Relaxed structures: KTaO3/YSc0.5In0.5O3 on SrTiO3(001)

Each layer is strained to the substrate's lattice, and an alloy is one ordered cell. In a superlattice, the layers' middles were held while the interfaces relaxed.

Bulk YSc0.5In0.5O3, strained in its (001) plane, started from a⁻a⁻c⁻ tilts (YSc0.5In0.5O3), relaxed in r2SCAN:
{"group": "C2/m", "cell": {"a": 9.958, "b": 5.524, "c": 5.524, "beta": 123.09}, "sites": [["In", "2a", 0, 0, 0], ["O", "4i", 0.2424, 0.5, 0.8805], ["O", "8j", 0.0823, 0.252, 0.3357], ["Sc", "2d", 0, 0.5, 0.5], ["Y", "4i", 0.2499, 0.5, 0.2846]]}

A superlattice of the two layers (6 In, 11 K, 72 O, 7 Sc, 11 Ta and 13 Y atoms), relaxed in r2SCAN:
120
Lattice="5.524 0 0 0 5.524 0 0.017 0 48.6548" pbc="T T T"
O 3.806 0.976 0.022
O 4.542 3.798 0.029
O 0.105 0.008 1.931
K 0.007 2.717 2.059
O 2.677 2.761 2.06
K 2.746 5.481 2.063
O 4.155 1.363 3.991
Ta 2.759 2.744 3.975
O 4.148 4.14 3.99
O 1.386 1.35 4.058
O 1.365 4.126 4.057
Ta 0.007 5.506 4.061
K 5.523 2.754 6.037
K 2.763 5.516 6.038
O 5.507 5.517 6.026
O 2.775 2.757 6.053
Ta 5.524 0 8.043
O 1.379 1.383 8.043
O 4.141 1.379 8.044
Ta 2.762 2.762 8.043
O 1.383 4.145 8.043
O 4.145 4.141 8.044
K 2.762 0 10.054
O 5.525 0 10.054
O 2.761 2.762 10.054
K 5.524 2.762 10.054
Ta 5.524 0 12.065
O 1.379 1.383 12.066
O 4.141 1.379 12.064
Ta 2.762 2.762 12.065
O 1.383 4.145 12.066
O 4.145 4.141 12.064
K 2.762 0 14.076
O 5.523 0 14.076
O 2.763 2.762 14.076
K 5.524 2.762 14.076
O 1.369 4.141 16.043
O 1.382 1.378 16.055
O 4.141 1.388 16.123
Ta 2.749 2.766 16.082
O 4.134 4.15 16.108
Ta 5.526 5.523 16.082
K 2.748 0.013 18.047
K 5.515 2.744 18.04
O 2.643 2.805 18.094
O 0.095 5.518 18.097
O 3.992 1.255 19.918
O 4.333 3.995 19.937
Ta 5.465 0.066 20.118
Ta 2.79 2.857 20.121
O 1.298 1.495 20.288
O 1.614 4.406 20.436
O 5.001 0.017 22.016
O 3.09 2.597 21.991
Y 2.71 0.339 22.209
K 0.055 2.937 22.196
O 1.373 1.517 23.666
O 1.974 4.516 23.712
Sc 2.795 2.757 24.223
In 0.158 5.454 24.219
O 3.996 1.13 24.68
O 4.51 3.832 24.762
Y 2.961 5.222 26.123
Y 5.453 2.426 26.207
O 2.072 3.084 26.162
O 0.822 0.312 26.3
O 3.914 1.08 27.6
O 4.495 3.866 27.618
In 2.798 2.764 28.245
Sc 0.034 5.515 28.245
O 1.095 1.649 28.87
O 1.662 4.427 28.865
O 4.784 5.195 30.238
Y 2.65 0.31 30.273
O 3.528 2.425 30.332
Y 0.142 3.079 30.293
O 1.107 1.698 31.748
O 1.71 4.421 31.702
In 5.531 0 32.325
Sc 2.769 2.762 32.325
O 3.827 1.103 32.949
O 4.431 3.826 32.903
Y 5.413 2.447 34.35
O 2.023 3.092 34.319
O 0.754 0.33 34.414
Y 2.889 5.209 34.384
O 3.871 1.064 35.83
O 4.474 3.865 35.785
Sc 5.533 0 36.408
In 2.771 2.762 36.408
O 1.068 1.659 37.031
O 1.671 4.46 36.986
Y 2.653 0.315 38.432
O 4.788 5.194 38.401
O 3.519 2.432 38.496
Y 0.13 3.077 38.466
O 1.114 1.7 39.909
O 1.71 4.423 39.864
In 5.536 0.007 40.487
Sc 2.77 2.77 40.483
O 3.839 1.12 41.118
O 4.423 3.846 41.083
Y 5.397 2.453 42.52
O 2.012 3.107 42.474
Y 2.907 5.219 42.548
O 0.772 0.345 42.573
O 3.882 1.074 43.989
O 4.481 3.871 43.973
In 2.733 2.767 44.532
Sc 0.044 0.008 44.553
O 1.055 1.668 45.206
O 1.684 4.48 45.163
Y 2.676 0.329 46.627
O 3.412 2.504 46.576
Y 0.055 3.066 46.634
O 4.901 5.284 46.574
O 1.093 1.536 48.12
O 1.57 4.397 48.093
Sc 2.814 2.795 48.616
Ta 5.435 5.521 48.648
